Relaxed structures from a DFT study of P on Al's site in AlN (P63mc)

They can include metastable forms and reference structures, such as a clean host or a free molecule. Learned potentials proposed many of the starting structures, and made any amorphous part.

A periodic cell (Al79N80P, charge +2), relaxed in r2SCAN:
160
Lattice="-12.4284 0 0 6.2142 -5.3816 9.9578 -1.5535 13.4541 0" pbc="T T T"
Al -12.468 1.788 0.016
Al -9.283 1.788 0.016
Al -6.203 1.804 0.003
Al -3.12 1.801 0.003
Al -10.874 4.481 0.006
Al -7.772 4.483 0.001
Al -4.66 4.492 0.005
Al -1.553 4.478 0.002
Al -12.428 7.158 0.002
Al -9.327 7.18 -0.001
Al -6.217 7.176 0.005
Al -3.101 7.178 0.001
Al -10.9 9.836 0.017
Al -1.53 9.835 0.017
Al -7.77 9.866 0.005
Al -4.66 9.864 0.005
P -12.429 12.557 0.007
Al -9.304 12.594 0.015
Al -3.125 12.593 0.015
N -10.875 -0.897 1.702
N -7.773 -0.894 1.892
N -4.661 -0.898 1.895
N -1.549 -0.895 1.892
N -9.323 1.786 1.893
N -6.216 1.794 1.901
N -3.106 1.792 1.899
N 0 1.785 1.892
N -10.875 4.481 1.902
N -7.772 4.481 1.9
N -4.66 4.484 1.903
N -1.552 4.481 1.9
N -9.326 7.179 1.899
N -6.216 7.176 1.908
N -3.102 7.179 1.9
N 0 7.175 1.9
N -10.881 9.871 1.895
N -7.772 9.869 1.902
N -4.658 9.868 1.902
N -1.548 9.87 1.895
Al -10.876 0.937 2.482
Al -7.759 0.903 2.502
Al -4.661 0.898 2.493
Al -1.564 0.902 2.502
Al -9.321 3.595 2.496
Al -6.214 3.591 2.493
Al -3.109 3.589 2.494
Al -0.002 3.594 2.495
Al -10.875 6.277 2.494
Al -7.773 6.277 2.485
Al -4.658 6.278 2.486
Al -1.554 6.275 2.493
Al -9.316 8.964 2.495
Al -6.215 8.971 2.487
Al -3.113 8.964 2.495
Al -0.001 8.957 2.501
Al -10.841 11.641 2.481
Al -1.589 11.641 2.481
Al -7.761 11.658 2.493
Al -4.669 11.657 2.493
N -9.338 -1.783 4.358
N -6.219 -1.793 4.391
N -3.104 -1.793 4.391
N 0.015 -1.783 4.358
N -7.769 0.896 4.39
N -4.661 0.896 4.39
N -1.554 0.896 4.39
N 1.553 0.879 4.358
N -9.322 3.582 4.393
N -6.216 3.589 4.398
N -3.109 3.588 4.395
N 0.001 3.581 4.389
N -7.775 6.277 4.391
N -4.656 6.279 4.392
N -1.554 6.278 4.396
N 1.553 6.278 4.396
N -9.325 8.973 4.396
N -6.215 8.976 4.391
N -3.104 8.974 4.396
N -0.001 8.969 4.391
Al -6.215 7.175 4.937
Al -7.77 -0.894 4.978
Al -4.661 -0.894 4.98
Al -1.553 -0.893 4.979
Al 1.553 -0.895 4.995
Al -9.321 1.79 4.98
Al -6.212 1.793 4.981
Al -3.11 1.795 4.983
Al -0.002 1.791 4.98
Al -7.77 4.482 4.978
Al -4.66 4.484 4.977
Al -1.553 4.481 4.981
Al 1.551 4.482 4.981
Al -9.325 7.175 4.978
Al -3.104 7.175 4.978
Al -0.001 7.172 4.983
Al -7.769 9.869 4.977
Al -4.661 9.868 4.977
Al -1.549 9.87 4.976
Al 1.548 9.869 4.976
N -6.215 7.175 6.844
N -6.206 -3.598 6.896
N -3.116 -3.598 6.896
N 0 -3.582 6.874
N 3.106 -3.583 6.874
N -7.769 -0.904 6.876
N -4.661 -0.9 6.88
N -1.554 -0.902 6.878
N 1.554 -0.895 6.88
N -6.215 1.793 6.88
N -3.109 1.797 6.884
N 0.003 1.79 6.876
N 3.105 1.794 6.879
N -7.766 4.496 6.897
N -4.665 4.497 6.898
N -1.553 4.484 6.882
N 1.554 4.484 6.881
N -9.311 7.173 6.898
N -3.118 7.173 6.898
N 0 7.175 6.887
Al -7.748 6.29 7.41
Al -4.681 6.291 7.41
Al -6.215 8.945 7.41
Al -6.212 -1.794 7.464
Al -3.11 -1.793 7.464
Al 0 -1.79 7.475
Al 3.106 -1.792 7.475
Al -7.769 0.893 7.466
Al -4.661 0.895 7.467
Al -1.554 0.897 7.468
Al 1.553 0.9 7.477
Al -6.215 3.579 7.462
Al -3.105 3.59 7.465
Al 0 3.585 7.468
Al 3.104 3.588 7.464
Al -1.554 6.274 7.464
Al 1.553 6.273 7.464
Al -3.1 8.975 7.461
Al -0.001 8.973 7.465
Al 3.099 8.975 7.46
N -4.661 -4.68 9.418
N -1.551 -4.483 9.363
N 1.552 -4.487 9.366
N 4.657 -4.484 9.363
N -6.2 -1.825 9.368
N -3.123 -1.825 9.368
N -0.002 -1.79 9.371
N 3.107 -1.794 9.37
N -4.661 0.891 9.369
N -1.561 0.899 9.37
N 1.556 0.907 9.374
N 4.663 0.891 9.367
N -6.215 3.585 9.366
N -3.128 3.618 9.37
N -0.002 3.593 9.371
N 3.127 3.616 9.369
N -1.582 6.281 9.369
N 1.58 6.28 9.369
N -7.6 6.376 9.418
N -4.83 6.377 9.418
Al -0.001 7.177 9.955

A periodic cell (Al79N80P), relaxed in r2SCAN:
160
Lattice="-12.4284 0 0 6.2142 -5.3816 9.9578 -1.5535 13.4541 0" pbc="T T T"
Al -12.424 1.759 0.024
Al -9.328 1.759 0.023
Al -3.103 1.793 -0.001
Al -10.877 4.477 0.017
Al -12.425 7.181 0.015
Al -9.336 7.189 0.008
Al -10.903 9.886 0.015
Al -7.778 9.875 0.011
Al -4.654 9.876 0.012
Al -1.524 9.886 0.018
Al -9.348 12.569 0.018
Al -6.215 12.554 0.008
Al -3.082 12.568 0.019
N -7.797 -0.909 1.906
N -4.661 -0.902 1.902
N -1.527 -0.909 1.907
N -9.348 1.773 1.91
N -6.227 1.781 1.902
N -3.095 1.783 1.904
N 0.023 1.774 1.913
N -10.878 4.485 1.913
N -7.775 4.474 1.892
N -4.659 4.477 1.888
N -1.548 4.479 1.897
N -9.332 7.185 1.902
N -6.214 7.177 1.898
N -3.101 7.183 1.891
N 0.002 7.194 1.911
N -10.883 9.899 1.904
N -7.776 9.872 1.905
N -4.656 9.872 1.906
N -1.546 9.898 1.906
Al -7.785 0.887 2.511
Al -4.661 0.896 2.489
Al -1.538 0.887 2.513
Al -9.326 3.579 2.495
Al -6.216 3.581 2.476
Al -3.103 3.582 2.482
Al 0 3.58 2.501
Al -10.88 6.282 2.498
Al -7.775 6.274 2.467
Al -4.654 6.274 2.466
Al -1.55 6.279 2.482
Al -9.332 8.979 2.494
Al -6.215 8.977 2.479
Al -3.099 8.976 2.488
Al 0 8.991 2.514
Al -7.776 11.666 2.498
Al -4.655 11.666 2.499
Al -10.876 0.91 2.644
Al -10.867 11.657 2.637
Al -1.565 11.656 2.639
N 1.551 -0.895 2.765
N -6.201 -1.785 4.394
N -3.123 -1.785 4.395
N -7.772 0.895 4.412
N -4.661 0.9 4.393
N -1.552 0.896 4.414
N -9.312 3.603 4.393
N -6.214 3.582 4.377
N -3.106 3.586 4.385
N -0.015 3.604 4.4
N -7.77 6.273 4.367
N -4.656 6.268 4.367
N -1.554 6.281 4.385
N 1.549 6.276 4.395
N -9.318 8.951 4.389
N -6.215 8.981 4.376
N -3.114 8.952 4.385
N -0.001 8.971 4.413
N -9.208 -1.861 4.531
N -0.116 -1.86 4.533
N 1.552 1.031 4.537
Al 1.552 -0.897 4.773
Al -6.213 7.177 4.908
Al -7.737 -0.897 5.04
Al -4.662 -0.894 4.987
Al -1.587 -0.896 5.041
Al -9.305 1.825 5.04
Al -6.214 1.792 4.981
Al -3.108 1.795 4.986
Al -0.019 1.826 5.041
Al -7.761 4.484 4.959
Al -4.662 4.474 4.954
Al -1.561 4.493 4.981
Al 1.552 4.479 4.983
Al -9.322 7.167 4.963
Al -3.108 7.17 4.959
Al -0.002 7.173 4.986
Al -1.572 9.836 5.036
Al 1.57 9.836 5.037
Al -7.777 9.873 4.963
Al -4.653 9.874 4.961
N 1.554 -0.897 6.838
N -6.213 7.175 6.791
N -6.218 -3.59 6.868
N -3.104 -3.589 6.867
N -0.003 -3.618 6.926
N 3.109 -3.619 6.927
N -7.742 -0.888 6.93
N -4.662 -0.899 6.891
N -1.581 -0.886 6.933
N -6.208 1.798 6.885
N -3.116 1.802 6.891
N -0.025 1.81 6.931
N 3.133 1.812 6.931
N -7.76 4.486 6.864
N -4.665 4.483 6.858
N -1.561 4.49 6.886
N 1.555 4.483 6.888
N -9.319 7.172 6.867
N -3.11 7.174 6.863
N -0.002 7.164 6.892
Al 0.013 -1.787 7.433
Al 3.093 -1.788 7.434
Al 1.554 0.883 7.432
Al -7.75 6.286 7.371
Al -4.676 6.284 7.365
Al -6.214 8.953 7.368
Al -6.206 -1.804 7.485
Al -3.118 -1.803 7.485
Al -7.755 0.901 7.497
Al -4.663 0.895 7.476
Al -1.568 0.905 7.498
Al -6.213 3.588 7.461
Al -3.115 3.596 7.466
Al -0.005 3.599 7.487
Al 3.116 3.602 7.481
Al -1.563 6.28 7.469
Al 1.559 6.277 7.468
Al -3.115 8.962 7.476
Al -0.001 8.956 7.497
Al 3.113 8.961 7.477
N -4.662 -4.621 9.282
N -7.653 6.344 9.282
N -4.773 6.342 9.276
N -1.571 -4.494 9.376
N 1.552 -4.493 9.391
N 4.676 -4.496 9.378
N -6.195 -1.835 9.385
N -3.13 -1.834 9.385
N -0.003 -1.797 9.359
N 3.11 -1.8 9.36
N -4.665 0.892 9.378
N -1.571 0.902 9.394
N 1.558 0.905 9.36
N 4.674 0.896 9.391
N -6.213 3.598 9.367
N -3.133 3.62 9.373
N -0.002 3.606 9.387
N 3.132 3.627 9.382
N -1.585 6.287 9.374
N 1.582 6.287 9.374
Al -1.56 -0.911 9.948
Al 1.555 -0.898 9.937
Al 3.113 1.802 9.947
P -6.211 7.173 9.918
Al -0.005 -3.588 9.955
Al 4.664 -0.912 9.952
Al 0.002 1.795 9.95

A periodic cell (Al79N80P, charge -2), relaxed in r2SCAN:
160
Lattice="-12.4284 0 0 6.2142 -5.3816 9.9578 -1.5535 13.4541 0" pbc="T T T"
Al -10.896 4.45 0.011
Al -9.318 7.144 0.011
Al -12.42 7.182 0.004
Al -4.637 9.902 0.004
Al -6.174 12.565 0.015
Al -12.458 1.696 0.058
Al -3.02 12.634 0.056
P -12.919 12.858 0.163
N -7.777 -0.903 1.908
N -4.664 -0.889 1.914
N -9.361 1.769 1.9
N -6.233 1.784 1.898
N -3.113 1.798 1.904
N -10.886 4.486 1.912
N -7.779 4.468 1.889
N -4.667 4.482 1.881
N -1.564 4.497 1.897
N -9.324 7.163 1.907
N -6.215 7.173 1.887
N -3.105 7.189 1.882
N 0 7.191 1.903
N -10.874 9.873 1.905
N -7.77 9.868 1.902
N -4.662 9.876 1.904
N -1.545 9.91 1.892
N -1.58 -0.898 1.963
N -0.017 1.825 1.968
Al -7.795 0.88 2.494
Al -4.67 0.9 2.492
Al -1.558 0.899 2.53
Al -9.337 3.572 2.484
Al -6.221 3.578 2.469
Al -3.11 3.591 2.481
Al -0.017 3.607 2.515
Al -10.882 6.28 2.492
Al -7.768 6.267 2.471
Al -4.656 6.279 2.462
Al -1.555 6.29 2.478
Al -9.328 8.969 2.477
Al -6.215 8.972 2.473
Al -3.097 8.988 2.47
Al 0.002 8.997 2.494
Al -7.776 11.668 2.487
Al -4.676 11.667 2.512
Al -10.909 0.916 2.621
Al -10.865 11.654 2.569
Al -1.585 11.674 2.621
N 1.553 -0.898 2.739
N -6.2 -1.788 4.386
N -3.136 -1.788 4.407
N -7.777 0.898 4.404
N -4.666 0.901 4.398
N -1.565 0.904 4.431
N -9.319 3.603 4.386
N -6.217 3.579 4.363
N -3.104 3.589 4.378
N -0.019 3.623 4.418
N -7.759 6.271 4.368
N -4.652 6.268 4.352
N -1.551 6.284 4.374
N 1.55 6.279 4.387
N -9.316 8.948 4.371
N -6.213 8.969 4.372
N -3.113 8.959 4.363
N -0.007 8.97 4.398
N -9.212 -1.858 4.496
N -0.115 -1.854 4.522
N 1.544 1.027 4.524
Al 1.556 -0.9 4.752
Al -6.199 7.169 4.941
Al -7.741 -0.903 5.021
Al -4.671 -0.897 4.994
Al -1.594 -0.896 5.034
Al -9.312 1.824 5.027
Al -6.221 1.794 4.981
Al -3.118 1.803 4.997
Al -0.024 1.834 5.034
Al -7.761 4.48 4.956
Al -4.664 4.476 4.953
Al -1.569 4.504 4.995
Al 1.553 4.491 4.991
Al -9.317 7.17 4.956
Al -3.106 7.177 4.953
Al -0.001 7.176 4.987
Al -1.574 9.838 5.024
Al 1.567 9.84 5.007
Al -7.777 9.869 4.952
Al -4.654 9.869 4.958
N -6.226 -3.592 6.839
N -3.095 -3.586 6.848
N 1.549 -0.893 6.826
N -7.759 4.475 6.846
N -4.665 4.454 6.822
N -9.313 7.18 6.842
N -6.186 7.163 6.82
N -3.083 7.19 6.824
N -0.004 -3.613 6.913
N 3.095 -3.607 6.893
N -7.748 -0.891 6.916
N -4.671 -0.906 6.897
N -1.582 -0.887 6.925
N -6.212 1.792 6.882
N -3.119 1.797 6.894
N -0.025 1.816 6.926
N 3.128 1.812 6.92
N -1.564 4.494 6.895
N 1.562 4.494 6.894
N 0.01 7.166 6.886
Al 0.011 -1.79 7.425
Al 3.087 -1.787 7.424
Al 1.551 0.885 7.425
Al -7.743 6.281 7.385
Al -6.209 8.956 7.377
Al -6.217 -1.822 7.502
Al -3.119 -1.81 7.484
Al -7.757 0.898 7.49
Al -4.665 0.89 7.481
Al -1.568 0.903 7.494
Al -6.202 3.595 7.461
Al -3.122 3.601 7.495
Al -0.002 3.609 7.49
Al 3.121 3.605 7.483
Al -4.621 6.255 7.458
Al -1.564 6.29 7.495
Al 1.578 6.296 7.493
Al -3.117 8.95 7.473
Al -0.002 8.958 7.488
Al 3.101 8.97 7.461
N -4.692 -4.43 9.229
N -4.358 6.101 9.21
N -7.801 6.281 9.238
N 4.601 -4.447 9.338
N -1.563 -4.503 9.371
N 1.544 -4.479 9.384
N -6.229 -1.834 9.399
N -3.124 -1.83 9.383
N -0.003 -1.802 9.353
N 3.094 -1.779 9.35
N -4.665 0.871 9.381
N -1.55 0.875 9.388
N 1.558 0.906 9.352
N 4.67 0.899 9.383
N -3.074 3.521 9.388
N -6.195 3.586 9.362
N 0.02 3.603 9.385
N 3.136 3.617 9.379
N -1.479 6.289 9.387
N 1.605 6.315 9.393
Al -0.017 -3.598 9.948
Al 3.086 -3.567 9.948
Al -1.56 -0.925 9.943
Al 1.546 -0.892 9.93
Al 4.657 -0.908 9.95
Al 0.005 1.798 9.941
Al 3.113 1.808 9.938
Al -4.624 4.501 9.946
Al 4.71 4.526 9.946
Al -3.107 7.134 9.949
Al -3.128 -3.646 9.952
Al -1.555 4.494 9.953
